Relaxed structures from a DFT study of Si at the Σ5 (001) twist grain boundary in fcc Ir

They can include metastable forms and reference structures, such as a clean host or a free molecule. Learned potentials proposed many of the starting structures, and made any amorphous part.

A periodic cell (Ir139Si), relaxed in r2SCAN with the first 20 atoms held:
140
Lattice="6.0794 6.0794 0 -6.0794 6.0794 0 -1.2228 -2.4329 27.4378" pbc="T T T"
Ir -0.001 0.001 0.864
Ir -0.001 6.08 0.864
Ir -1.23 2.445 1.172
Ir 1.23 3.635 1.172
Ir -2.444 4.85 1.172
Ir 3.635 4.849 1.172
Ir -3.634 7.31 1.171
Ir 2.445 7.31 1.171
Ir -1.23 8.524 1.172
Ir 1.23 9.714 1.172
Ir -1.815 -0.624 26.271
Ir -0.621 1.839 26.271
Ir -3.026 3.052 26.274
Ir 3.053 3.052 26.274
Ir -5.492 4.243 26.271
Ir 0.587 4.243 26.271
Ir -1.815 5.455 26.271
Ir -0.621 7.919 26.271
Ir -4.259 6.686 26.572
Ir 1.82 6.686 26.572
Ir 0.606 1.818 3.003
Ir -3.039 3.046 3.043
Ir 3.04 3.046 3.045
Ir -0.605 4.276 3.003
Ir -4.267 5.479 3.005
Ir 1.814 5.479 3.006
Ir -1.812 6.692 3.005
Ir 4.269 6.692 3.005
Ir 0.606 7.896 3.002
Ir -0.605 10.354 3.004
Ir 0 0.011 4.946
Ir -1.203 2.447 4.945
Ir 1.204 3.659 4.946
Ir -2.435 4.887 4.944
Ir 3.645 4.888 4.946
Ir 0 6.092 4.948
Ir -3.646 7.296 4.945
Ir 2.435 7.297 4.942
Ir -1.206 8.526 4.946
Ir 1.204 9.736 4.944
Ir 0.622 1.839 6.867
Ir -3.04 3.058 6.868
Ir 3.033 3.059 6.875
Ir -0.623 4.277 6.87
Ir -4.259 5.473 6.869
Ir 1.823 5.482 6.873
Ir -1.823 6.718 6.869
Ir 4.263 6.72 6.87
Ir 0.623 7.919 6.867
Ir -0.624 10.352 6.871
Ir 0.004 0.022 8.794
Ir -1.209 2.46 8.794
Ir 1.197 3.671 8.795
Ir -2.433 4.896 8.802
Ir 3.647 4.905 8.79
Ir -0.007 6.103 8.795
Ir -3.647 7.301 8.793
Ir 2.435 7.316 8.798
Ir -1.205 8.534 8.791
Ir 1.206 9.745 8.796
Ir -1.809 0.637 10.733
Ir 0.597 1.846 10.72
Ir -3.033 3.084 10.711
Ir 3.04 3.071 10.676
Ir -4.268 5.498 10.739
Ir 1.81 5.504 10.722
Ir -1.819 6.702 10.742
Ir 0.607 7.916 10.731
Ir -0.604 10.371 10.728
Ir -0.624 4.314 10.762
Ir 1.239 3.666 12.533
Ir -3.639 7.368 12.535
Ir -1.225 2.484 12.57
Ir -4.85 3.653 12.557
Ir 3.628 4.871 12.556
Ir 2.452 7.344 12.552
Ir -1.235 8.547 12.553
Ir -0.001 0.017 12.832
Ir -2.467 4.929 12.757
Ir 0.006 6.097 12.865
Ir -3.031 3 14.634
Ir 3.06 3.003 14.605
Ir -4.265 6.603 14.829
Ir -0.598 1.776 14.888
Ir -5.487 4.246 14.893
Ir 0.588 4.254 14.868
Si -1.716 5.469 14.941
Ir 4.278 5.458 14.896
Ir 1.803 6.641 14.87
Ir -0.591 7.856 14.874
Ir -2.437 1.207 16.715
Ir 1.234 2.397 16.691
Ir -1.247 3.638 16.676
Ir -3.641 4.827 16.705
Ir 2.425 4.82 16.71
Ir -2.431 7.255 16.683
Ir 1.227 8.482 16.713
Ir -1.229 9.69 16.709
Ir 0.012 -0.017 16.759
Ir -0.003 6.045 16.756
Ir -1.838 -0.627 18.65
Ir -3.039 3.017 18.643
Ir 3.032 3.02 18.644
Ir 0.603 4.216 18.643
Ir -1.839 5.449 18.644
Ir -0.611 7.884 18.643
Ir -0.598 1.798 18.659
Ir -5.48 4.217 18.65
Ir -4.241 6.661 18.653
Ir 1.84 6.667 18.658
Ir -0.001 -0.017 20.574
Ir -2.435 1.206 20.571
Ir -4.875 2.404 20.575
Ir 1.209 2.406 20.578
Ir -1.219 3.635 20.561
Ir -3.648 4.848 20.571
Ir 2.434 4.837 20.568
Ir -0.001 6.05 20.575
Ir -2.428 7.287 20.57
Ir -1.209 9.717 20.562
Ir -1.825 -0.61 22.497
Ir -0.615 1.803 22.5
Ir -3.054 3.029 22.489
Ir 3.03 3.029 22.491
Ir -5.463 4.242 22.495
Ir 0.619 4.238 22.498
Ir -1.823 5.469 22.496
Ir -4.257 6.675 22.504
Ir 1.823 6.672 22.501
Ir -0.611 7.882 22.497
Ir 0.009 -0.005 24.442
Ir -2.448 1.208 24.439
Ir -4.863 2.415 24.442
Ir 1.216 2.415 24.443
Ir -1.222 3.64 24.396
Ir -3.651 4.866 24.433
Ir 2.43 4.865 24.436
Ir 0.008 6.073 24.439
Ir -2.445 7.289 24.437
Ir -1.218 9.72 24.396

A periodic cell (Ir139Si), relaxed in r2SCAN with the first 20 atoms held:
140
Lattice="6.0794 6.0794 0 -6.0794 6.0794 0 -1.2228 -2.4329 27.4378" pbc="T T T"
Ir -0.001 0.001 0.864
Ir -0.001 6.08 0.864
Ir -1.23 2.445 1.172
Ir 1.23 3.635 1.172
Ir -2.444 4.85 1.172
Ir 3.635 4.849 1.172
Ir -3.634 7.31 1.171
Ir 2.445 7.31 1.171
Ir -1.23 8.524 1.172
Ir 1.23 9.714 1.172
Ir -1.815 -0.624 26.271
Ir -0.621 1.839 26.271
Ir -3.026 3.052 26.274
Ir 3.053 3.052 26.274
Ir -5.492 4.243 26.271
Ir 0.587 4.243 26.271
Ir -1.815 5.455 26.271
Ir -0.621 7.919 26.271
Ir -4.259 6.686 26.572
Ir 1.82 6.686 26.572
Ir 0.612 1.813 3.005
Ir -3.034 3.04 3.043
Ir 3.046 3.04 3.044
Ir -0.599 4.269 3.005
Ir -4.261 5.474 3.004
Ir 1.819 5.473 3.005
Ir -1.805 6.687 3.005
Ir 4.276 6.686 3.004
Ir 0.612 7.891 3.004
Ir -0.599 10.348 3.005
Ir 0.013 0.002 4.947
Ir -1.192 2.436 4.944
Ir 1.217 3.648 4.945
Ir -2.423 4.877 4.943
Ir 3.659 4.877 4.945
Ir 0.011 6.081 4.946
Ir -3.633 7.288 4.947
Ir 2.447 7.285 4.945
Ir -1.192 8.515 4.947
Ir 1.218 9.726 4.943
Ir 0.639 1.825 6.869
Ir -3.021 3.043 6.868
Ir 3.06 3.05 6.875
Ir -0.607 4.26 6.869
Ir -4.24 5.459 6.868
Ir 1.839 5.459 6.868
Ir -1.807 6.705 6.869
Ir 4.277 6.704 6.869
Ir 0.642 7.898 6.87
Ir -0.597 10.338 6.873
Ir 0.024 0.009 8.795
Ir -1.183 2.435 8.801
Ir 1.222 3.649 8.793
Ir -2.413 4.875 8.796
Ir 3.672 4.885 8.794
Ir 0.022 6.077 8.795
Ir -3.625 7.286 8.792
Ir 2.46 7.29 8.793
Ir -1.175 8.514 8.79
Ir 1.237 9.724 8.798
Ir 0.623 1.821 10.743
Ir -2.996 3.036 10.71
Ir 3.071 3.043 10.676
Ir -0.583 4.27 10.742
Ir -4.243 5.475 10.729
Ir 1.847 5.484 10.719
Ir -1.79 6.686 10.727
Ir 0.637 7.89 10.734
Ir -0.575 10.353 10.725
Ir -1.767 0.627 10.761
Ir 1.289 3.644 12.534
Ir 3.664 4.843 12.534
Ir -4.814 3.633 12.551
Ir -2.429 4.851 12.559
Ir -3.609 7.319 12.556
Ir 2.485 7.309 12.571
Ir -1.206 8.53 12.555
Ir -1.149 2.468 12.756
Ir 0.02 6.084 12.833
Ir 0.019 -0.006 12.864
Ir -3.081 3.026 14.633
Ir 2.999 3.015 14.605
Ir 0.52 4.256 14.832
Si -0.615 1.712 14.941
Ir -5.524 4.269 14.875
Ir -1.837 5.482 14.892
Ir 4.253 5.484 14.869
Ir -4.309 6.664 14.87
Ir 1.771 6.671 14.882
Ir -0.628 7.876 14.9
Ir -2.45 1.239 16.681
Ir 1.18 2.422 16.685
Ir -1.259 3.63 16.698
Ir -3.682 4.85 16.715
Ir 2.392 4.843 16.692
Ir -2.473 7.299 16.715
Ir 1.208 8.509 16.714
Ir -1.267 9.726 16.706
Ir -0.037 0.001 16.756
Ir -0.02 6.064 16.757
Ir -1.868 -0.606 18.641
Ir -0.636 1.831 18.644
Ir -3.066 3.032 18.644
Ir 3.015 3.041 18.643
Ir 0.58 4.236 18.645
Ir -5.494 4.233 18.652
Ir -1.866 5.476 18.65
Ir -4.278 6.685 18.653
Ir 1.796 6.672 18.665
Ir -0.631 7.911 18.651
Ir -0.024 -0.011 20.575
Ir -2.448 1.221 20.57
Ir -4.892 2.427 20.572
Ir 1.188 2.419 20.571
Ir -1.236 3.651 20.563
Ir -3.67 4.862 20.575
Ir 2.411 4.86 20.577
Ir -0.012 6.069 20.574
Ir -2.447 7.292 20.57
Ir -1.249 9.727 20.559
Ir -1.84 -0.601 22.497
Ir -0.627 1.811 22.497
Ir -3.067 3.042 22.49
Ir 3.011 3.038 22.492
Ir -5.479 4.249 22.496
Ir 0.604 4.249 22.499
Ir -1.835 5.48 22.495
Ir -4.27 6.684 22.502
Ir 1.81 6.687 22.504
Ir -0.626 7.892 22.497
Ir -0.001 -0.001 24.438
Ir -2.455 1.216 24.439
Ir -4.871 2.422 24.437
Ir 1.209 2.419 24.436
Ir -1.226 3.645 24.395
Ir -3.657 4.871 24.441
Ir 2.423 4.872 24.44
Ir 0.002 6.08 24.441
Ir -2.455 7.292 24.441
Ir -1.228 9.723 24.396

A periodic cell (Ir139Si), relaxed in r2SCAN with the first 20 atoms held:
140
Lattice="6.0794 6.0794 0 -6.0794 6.0794 0 -1.2228 -2.4329 27.4378" pbc="T T T"
Ir -0.001 0.001 0.864
Ir -0.001 6.08 0.864
Ir -1.23 2.445 1.172
Ir 1.23 3.635 1.172
Ir -2.444 4.85 1.172
Ir 3.635 4.849 1.172
Ir -3.634 7.31 1.171
Ir 2.445 7.31 1.171
Ir -1.23 8.524 1.172
Ir 1.23 9.714 1.172
Ir -1.815 -0.624 26.271
Ir -0.621 1.839 26.271
Ir -3.026 3.052 26.274
Ir 3.053 3.052 26.274
Ir -5.492 4.243 26.271
Ir 0.587 4.243 26.271
Ir -1.815 5.455 26.271
Ir -0.621 7.919 26.271
Ir -4.259 6.686 26.572
Ir 1.82 6.686 26.572
Ir 0.613 1.809 2.998
Ir -3.034 3.039 3.043
Ir 3.046 3.039 3.046
Ir -0.599 4.265 3.003
Ir -4.258 5.472 3.007
Ir 1.82 5.471 3.008
Ir -1.804 6.685 3.004
Ir 4.274 6.686 3.006
Ir 0.612 7.889 3
Ir -0.599 10.349 3.005
Ir 0.013 0.001 4.948
Ir -1.194 2.434 4.947
Ir 1.217 3.642 4.947
Ir -2.421 4.874 4.945
Ir 3.659 4.873 4.945
Ir 0.014 6.075 4.946
Ir -3.629 7.283 4.946
Ir 2.448 7.283 4.942
Ir -1.19 8.511 4.945
Ir 1.216 9.726 4.944
Ir 0.642 1.822 6.867
Ir -3.031 3.039 6.876
Ir 3.061 3.038 6.874
Ir -0.605 4.247 6.872
Ir -4.239 5.463 6.87
Ir 1.839 5.455 6.872
Ir -1.793 6.695 6.874
Ir 4.274 6.7 6.871
Ir 0.641 7.899 6.864
Ir -0.603 10.336 6.872
Ir 0.022 -0.005 8.79
Ir -1.176 2.436 8.791
Ir 1.233 3.648 8.796
Ir -2.412 4.874 8.791
Ir 3.672 4.875 8.796
Ir 0.019 6.083 8.79
Ir -3.627 7.274 8.789
Ir 2.456 7.276 8.796
Ir -1.176 8.514 8.799
Ir 1.24 9.713 8.782
Ir -1.785 0.592 10.739
Ir 0.636 1.81 10.727
Ir -3.021 3.025 10.685
Ir 3.076 3.042 10.685
Ir -0.569 4.267 10.729
Ir -4.25 5.474 10.727
Ir -1.776 6.688 10.731
Ir 1.859 5.467 10.755
Ir 0.642 7.882 10.75
Ir -0.592 10.363 10.76
Ir -1.203 2.444 12.548
Ir -2.42 4.838 12.543
Si 3.646 4.751 12.499
Ir -4.815 3.631 12.554
Ir 1.264 3.625 12.567
Ir -3.597 7.312 12.567
Ir 2.52 7.298 12.611
Ir -1.214 8.528 12.573
Ir 0.041 -0.015 12.807
Ir 0.039 6.055 12.837
Ir -3.062 3.047 14.611
Ir 3.019 3.036 14.578
Ir 4.188 5.509 14.68
Ir -0.619 1.812 14.884
Ir -5.527 4.269 14.87
Ir 0.568 4.279 14.886
Ir -1.834 5.491 14.883
Ir -4.31 6.672 14.885
Ir 1.745 6.684 14.903
Ir -0.63 7.882 14.908
Ir -0.047 -0.001 16.732
Ir -2.46 1.226 16.701
Ir 1.2 2.432 16.71
Ir -1.254 3.647 16.709
Ir -3.684 4.852 16.707
Ir 2.41 4.861 16.7
Ir -2.469 7.309 16.717
Ir 1.191 8.522 16.72
Ir -1.277 9.748 16.674
Ir -0.033 6.085 16.767
Ir -1.86 -0.604 18.639
Ir -0.631 1.833 18.644
Ir -3.067 3.037 18.639
Ir 3.011 3.048 18.64
Ir 0.583 4.247 18.649
Ir -5.503 4.251 18.646
Ir -1.869 5.476 18.65
Ir -4.28 6.684 18.649
Ir -0.636 7.921 18.646
Ir 1.813 6.687 18.655
Ir -0.021 -0.005 20.581
Ir -2.445 1.226 20.572
Ir -4.892 2.425 20.574
Ir 1.187 2.424 20.574
Ir -1.235 3.658 20.564
Ir -3.67 4.86 20.57
Ir 2.412 4.867 20.572
Ir -0.022 6.08 20.574
Ir -2.455 7.304 20.569
Ir -1.24 9.735 20.564
Ir -1.838 -0.597 22.498
Ir -0.626 1.816 22.499
Ir -3.065 3.044 22.491
Ir 3.012 3.044 22.491
Ir -5.476 4.252 22.497
Ir 0.604 4.254 22.495
Ir -1.839 5.482 22.495
Ir -4.271 6.689 22.505
Ir 1.808 6.69 22.502
Ir -0.628 7.895 22.497
Ir 0.002 0.001 24.441
Ir -2.455 1.216 24.44
Ir -4.871 2.423 24.439
Ir 1.21 2.424 24.438
Ir -1.226 3.647 24.396
Ir -3.656 4.873 24.436
Ir 2.422 4.875 24.436
Ir 0 6.081 24.44
Ir -2.455 7.294 24.439
Ir -1.227 9.725 24.396

A periodic cell (Ir139Si), relaxed in r2SCAN with the first 20 atoms held:
140
Lattice="6.0794 6.0794 0 -6.0794 6.0794 0 -1.2228 -2.4329 27.4378" pbc="T T T"
Ir -0.001 0.001 0.864
Ir -0.001 6.08 0.864
Ir -1.23 2.445 1.172
Ir 1.23 3.635 1.172
Ir -2.444 4.85 1.172
Ir 3.635 4.849 1.172
Ir -3.634 7.31 1.171
Ir 2.445 7.31 1.171
Ir -1.23 8.524 1.172
Ir 1.23 9.714 1.172
Ir -1.815 -0.624 26.271
Ir -0.621 1.839 26.271
Ir -3.026 3.052 26.274
Ir 3.053 3.052 26.274
Ir -5.492 4.243 26.271
Ir 0.587 4.243 26.271
Ir -1.815 5.455 26.271
Ir -0.621 7.919 26.271
Ir -4.259 6.686 26.572
Ir 1.82 6.686 26.572
Ir 0.6 1.81 3.004
Ir -3.045 3.041 3.043
Ir 3.034 3.042 3.045
Ir -0.61 4.27 3.001
Ir -4.271 5.474 3.007
Ir 1.806 5.476 3.005
Ir -1.818 6.689 3.008
Ir 4.26 6.687 3.006
Ir 0.601 7.894 3.003
Ir -0.611 10.35 2.999
Ir -0.011 0.001 4.948
Ir -1.214 2.435 4.944
Ir 1.192 3.65 4.945
Ir -2.446 4.878 4.942
Ir 3.631 4.878 4.946
Ir -0.012 6.086 4.947
Ir -3.657 7.288 4.946
Ir 2.423 7.286 4.946
Ir -1.215 8.519 4.947
Ir 1.197 9.727 4.948
Ir 0.605 1.825 6.872
Ir -3.047 3.043 6.876
Ir 3.02 3.044 6.875
Ir -0.64 4.262 6.865
Ir -4.273 5.461 6.872
Ir 1.794 5.465 6.875
Ir -1.837 6.706 6.871
Ir 4.241 6.698 6.871
Ir 0.606 7.914 6.871
Ir -0.64 10.34 6.868
Ir -0.02 0.008 8.791
Ir -1.239 2.448 8.783
Ir 1.178 3.647 8.799
Ir -2.455 4.885 8.797
Ir 3.628 4.887 8.79
Ir -0.018 6.079 8.791
Ir -3.671 7.286 8.797
Ir 2.413 7.287 8.791
Ir -1.231 8.513 8.797
Ir 1.178 9.724 8.792
Ir -1.827 0.609 10.727
Ir 3.007 3.04 10.687
Ir -3.055 3.056 10.686
Ir -4.293 5.489 10.739
Ir 1.778 5.475 10.73
Ir 0.572 7.896 10.73
Ir -0.633 10.353 10.728
Ir 0.594 1.799 10.761
Ir -0.64 4.281 10.751
Ir -1.857 6.695 10.758
Ir -4.872 3.639 12.548
Ir 2.425 7.323 12.545
Si -3.645 7.408 12.499
Ir -1.258 2.451 12.556
Ir 1.218 3.637 12.571
Ir 3.6 4.849 12.567
Ir -2.518 4.863 12.612
Ir -1.258 8.538 12.57
Ir -0.035 0.013 12.806
Ir -0.029 6.102 12.839
Ir -3.028 3.032 14.611
Ir 3.053 3.042 14.576
Ir -4.194 6.648 14.677
Ir -0.566 1.808 14.874
Ir -5.473 4.265 14.883
Ir 0.618 4.272 14.907
Ir -1.754 5.474 14.907
Ir 4.3 5.486 14.887
Ir 1.823 6.667 14.882
Ir -0.582 7.878 14.89
Ir 0.041 0.003 16.732
Ir -2.408 1.224 16.709
Ir 1.269 2.409 16.678
Ir -1.198 3.634 16.719
Ir 2.457 4.848 16.719
Ir -3.631 4.851 16.703
Ir -2.423 7.294 16.699
Ir 1.246 8.508 16.712
Ir -1.209 9.724 16.707
Ir 0.027 6.075 16.767
Ir -1.808 -0.606 18.643
Ir -0.584 1.825 18.646
Ir -3.025 3.04 18.64
Ir 3.057 3.029 18.639
Ir -5.457 4.243 18.644
Ir 0.628 4.234 18.648
Ir -1.823 5.471 18.649
Ir -4.229 6.682 18.647
Ir -0.591 7.909 18.649
Ir 1.859 6.682 18.658
Ir 0.015 -0.011 20.581
Ir -2.411 1.227 20.571
Ir -4.86 2.419 20.573
Ir 1.223 2.42 20.572
Ir -1.203 3.652 20.566
Ir -3.637 4.861 20.573
Ir 2.453 4.863 20.57
Ir 0.017 6.062 20.574
Ir -2.414 7.3 20.572
Ir -1.203 9.731 20.567
Ir -1.812 -0.6 22.5
Ir -0.602 1.813 22.498
Ir -3.044 3.04 22.491
Ir 3.038 3.041 22.49
Ir -5.453 4.249 22.499
Ir 0.628 4.249 22.498
Ir -1.813 5.479 22.497
Ir -4.246 6.686 22.503
Ir 1.834 6.686 22.5
Ir -0.602 7.89 22.496
Ir 0.014 0.001 24.442
Ir -2.443 1.215 24.439
Ir -4.859 2.42 24.437
Ir 1.222 2.421 24.437
Ir -1.215 3.645 24.398
Ir -3.645 4.87 24.436
Ir 2.434 4.872 24.435
Ir 0.014 6.079 24.442
Ir -2.442 7.293 24.438
Ir -1.216 9.724 24.398

A periodic cell (Ir139Si), relaxed in r2SCAN with the first 20 atoms held:
140
Lattice="6.0794 6.0794 0 -6.0794 6.0794 0 -1.2228 -2.4329 27.4378" pbc="T T T"
Ir -0.001 0.001 0.864
Ir -0.001 6.08 0.864
Ir -1.23 2.445 1.172
Ir 1.23 3.635 1.172
Ir -2.444 4.85 1.172
Ir 3.635 4.849 1.172
Ir -3.634 7.31 1.171
Ir 2.445 7.31 1.171
Ir -1.23 8.524 1.172
Ir 1.23 9.714 1.172
Ir -1.815 -0.624 26.271
Ir -0.621 1.839 26.271
Ir -3.026 3.052 26.274
Ir 3.053 3.052 26.274
Ir -5.492 4.243 26.271
Ir 0.587 4.243 26.271
Ir -1.815 5.455 26.271
Ir -0.621 7.919 26.271
Ir -4.259 6.686 26.572
Ir 1.82 6.686 26.572
Ir 0.605 1.805 3.002
Ir -3.039 3.036 3.043
Ir 3.039 3.034 3.045
Ir -0.604 4.261 3.006
Ir -4.267 5.467 3.001
Ir 1.812 5.468 3.001
Ir -1.809 6.681 3.005
Ir 4.266 6.682 3.006
Ir 0.607 7.886 3.005
Ir -0.607 10.342 3.006
Ir -0.002 -0.011 4.946
Ir -1.204 2.422 4.946
Ir 1.204 3.63 4.947
Ir -2.433 4.866 4.943
Ir 3.644 4.864 4.945
Ir 0.002 6.068 4.948
Ir -3.646 7.272 4.944
Ir 2.435 7.277 4.947
Ir -1.205 8.503 4.946
Ir 1.204 9.715 4.943
Ir 0.619 1.796 6.874
Ir -3.039 3.033 6.875
Ir 3.04 3.02 6.874
Ir -0.615 4.241 6.871
Ir -4.258 5.441 6.866
Ir 1.824 5.441 6.867
Ir -1.82 6.684 6.872
Ir 4.248 6.686 6.872
Ir 0.623 7.887 6.871
Ir -0.623 10.321 6.872
Ir 0.005 -0.018 8.791
Ir -1.202 2.413 8.79
Ir 1.198 3.63 8.789
Ir -2.443 4.842 8.782
Ir 3.649 4.848 8.796
Ir -0.003 6.061 8.791
Ir -3.644 7.257 8.798
Ir 2.439 7.259 8.79
Ir -1.202 8.489 8.797
Ir 1.199 9.704 8.796
Ir -1.811 0.573 10.729
Ir 0.61 1.78 10.731
Ir -3.05 3.023 10.685
Ir 3.045 3.006 10.685
Ir -0.603 4.253 10.727
Ir -4.275 5.441 10.748
Ir 1.813 5.447 10.727
Ir 0.595 7.867 10.742
Ir -1.794 6.672 10.758
Ir -0.61 10.302 10.76
Ir -1.235 2.421 12.544
Ir 2.449 7.289 12.549
Si -1.324 8.512 12.501
Ir -4.853 3.569 12.608
Ir 1.236 3.602 12.565
Ir -2.445 4.818 12.553
Ir 3.625 4.818 12.569
Ir -3.625 7.298 12.571
Ir -0.018 -0.037 12.838
Ir -0.009 6.042 12.811
Ir -3.039 3.056 14.61
Ir 3.031 3.058 14.58
Ir -0.583 7.966 14.69
Ir -0.599 1.827 14.889
Ir -5.482 4.325 14.906
Ir 0.585 4.301 14.888
Ir -1.817 5.52 14.868
Ir 4.275 5.506 14.885
Ir -4.286 6.703 14.9
Ir 1.804 6.689 14.879
Ir -2.44 1.244 16.715
Ir 1.228 2.459 16.714
Ir -1.235 3.675 16.702
Ir -3.644 4.887 16.723
Ir 2.425 4.877 16.712
Ir -0.01 6.121 16.731
Ir -2.42 7.346 16.681
Ir 1.224 8.533 16.699
Ir -1.225 9.74 16.696
Ir -0.001 0.03 16.767
Ir -1.839 -0.587 18.65
Ir -3.05 3.058 18.639
Ir 3.041 3.06 18.639
Ir -5.477 4.261 18.648
Ir 0.601 4.274 18.642
Ir -1.835 5.499 18.647
Ir -0.61 7.932 18.639
Ir -0.611 1.861 18.65
Ir -4.242 6.708 18.654
Ir 1.828 6.703 18.652
Ir 0.004 0.01 20.575
Ir -2.43 1.238 20.571
Ir -4.874 2.436 20.573
Ir 1.204 2.446 20.569
Ir -1.226 3.672 20.563
Ir -3.651 4.88 20.574
Ir 2.428 4.879 20.574
Ir -0.002 6.088 20.581
Ir -2.429 7.321 20.572
Ir -1.219 9.749 20.565
Ir -1.824 -0.587 22.496
Ir -0.614 1.826 22.495
Ir -3.054 3.053 22.492
Ir 3.025 3.055 22.49
Ir -5.463 4.263 22.497
Ir 0.615 4.264 22.499
Ir -1.826 5.493 22.498
Ir -4.257 6.7 22.502
Ir 1.822 6.698 22.503
Ir -0.614 7.904 22.498
Ir 0.008 0.007 24.441
Ir -2.448 1.221 24.439
Ir -4.864 2.428 24.437
Ir 1.214 2.429 24.436
Ir -1.222 3.651 24.396
Ir -3.651 4.879 24.438
Ir 2.428 4.879 24.438
Ir 0.007 6.086 24.441
Ir -2.449 7.302 24.439
Ir -1.22 9.731 24.396

A periodic cell (Ir139Si), relaxed in r2SCAN with the first 20 atoms held:
140
Lattice="6.0794 6.0794 0 -6.0794 6.0794 0 -1.2228 -2.4329 27.4378" pbc="T T T"
Ir -0.001 0.001 0.864
Ir -0.001 6.08 0.864
Ir -1.23 2.445 1.172
Ir 1.23 3.635 1.172
Ir -2.444 4.85 1.172
Ir 3.635 4.849 1.172
Ir -3.634 7.31 1.171
Ir 2.445 7.31 1.171
Ir -1.23 8.524 1.172
Ir 1.23 9.714 1.172
Ir -1.815 -0.624 26.271
Ir -0.621 1.839 26.271
Ir -3.026 3.052 26.274
Ir 3.053 3.052 26.274
Ir -5.492 4.243 26.271
Ir 0.587 4.243 26.271
Ir -1.815 5.455 26.271
Ir -0.621 7.919 26.271
Ir -4.259 6.686 26.572
Ir 1.82 6.686 26.572
Ir 0.607 1.804 3.003
Ir -3.038 3.035 3.044
Ir 3.041 3.035 3.043
Ir -0.603 4.262 3.004
Ir -4.264 5.468 3.006
Ir 1.814 5.468 3.005
Ir -1.809 6.681 3.005
Ir 4.269 6.681 3.006
Ir 0.609 7.885 3.004
Ir -0.603 10.343 3.003
Ir 0.004 -0.011 4.948
Ir -1.2 2.422 4.946
Ir 1.207 3.635 4.945
Ir -2.43 4.865 4.945
Ir 3.649 4.864 4.943
Ir 0.004 6.071 4.946
Ir -3.641 7.274 4.944
Ir 2.438 7.273 4.947
Ir -1.201 8.504 4.944
Ir 1.21 9.715 4.947
Ir 0.628 1.805 6.87
Ir -3.027 3.022 6.875
Ir 3.045 3.024 6.868
Ir -0.618 4.242 6.868
Ir -4.252 5.443 6.871
Ir 1.821 5.44 6.872
Ir -1.816 6.688 6.869
Ir 4.262 6.679 6.873
Ir 0.629 7.888 6.87
Ir -0.618 10.321 6.869
Ir 0.012 -0.021 8.795
Ir -1.191 2.41 8.795
Ir 1.216 3.621 8.794
Ir 3.649 4.845 8.799
Ir -2.427 4.86 8.794
Ir 0.002 6.061 8.795
Ir -3.64 7.265 8.803
Ir 2.438 7.256 8.791
Ir -1.2 8.495 8.797
Ir 1.211 9.707 8.792
Ir -1.804 0.578 10.723
Ir -3.031 3.01 10.677
Ir 3.041 2.997 10.713
Ir -0.59 4.238 10.72
Ir 1.815 5.446 10.734
Ir -4.255 5.46 10.744
Ir -1.805 6.664 10.74
Ir 0.612 7.872 10.73
Ir -0.6 10.326 10.731
Ir 0.631 1.771 10.762
Ir -1.228 2.418 12.534
Ir -2.433 4.792 12.535
Ir -4.835 3.616 12.554
Ir 1.235 3.601 12.569
Ir 3.637 4.817 12.551
Ir 2.46 7.29 12.559
Ir -1.219 8.511 12.558
Ir 0.013 6.062 12.834
Ir -3.604 7.233 12.759
Ir 0.007 -0.016 12.873
Ir -3.068 3.073 14.605
Ir 3.022 3.079 14.635
Ir -1.824 5.552 14.832
Ir -0.606 1.822 14.873
Ir -5.502 4.297 14.874
Ir 0.584 4.299 14.887
Ir 4.266 5.516 14.874
Si -4.379 6.685 14.936
Ir 1.79 6.7 14.894
Ir -0.605 7.909 14.896
Ir -2.439 1.255 16.714
Ir 1.237 2.438 16.678
Ir -1.243 3.679 16.69
Ir -3.66 4.9 16.684
Ir 2.423 4.868 16.715
Ir -2.454 7.328 16.704
Ir 1.221 8.544 16.711
Ir -1.237 9.752 16.711
Ir -0.004 0.034 16.757
Ir -0.018 6.096 16.759
Ir -0.612 1.858 18.644
Ir -3.045 3.055 18.645
Ir 3.026 3.059 18.643
Ir -5.477 4.27 18.644
Ir -1.849 5.496 18.647
Ir -0.609 7.938 18.65
Ir -1.851 -0.59 18.652
Ir 0.589 4.277 18.66
Ir -4.251 6.707 18.652
Ir 1.827 6.704 18.66
Ir -0.006 0.011 20.576
Ir -2.438 1.25 20.568
Ir -4.887 2.438 20.571
Ir 1.202 2.439 20.57
Ir -1.225 3.67 20.57
Ir -3.655 4.879 20.57
Ir 2.432 4.88 20.572
Ir -0.004 6.079 20.574
Ir -2.434 7.318 20.571
Ir -1.223 9.751 20.568
Ir -1.828 -0.584 22.497
Ir -0.619 1.826 22.498
Ir -3.06 3.055 22.493
Ir 3.025 3.054 22.49
Ir -5.468 4.262 22.496
Ir 0.615 4.261 22.499
Ir -1.829 5.492 22.499
Ir -4.262 6.698 22.502
Ir 1.819 6.699 22.502
Ir -0.617 7.9 22.496
Ir 0.006 0.007 24.44
Ir -2.451 1.221 24.44
Ir -4.867 2.428 24.437
Ir 1.215 2.429 24.436
Ir -1.222 3.651 24.4
Ir -3.654 4.878 24.436
Ir 2.427 4.88 24.436
Ir 0.007 6.085 24.442
Ir -2.449 7.299 24.438
Ir -1.223 9.731 24.399
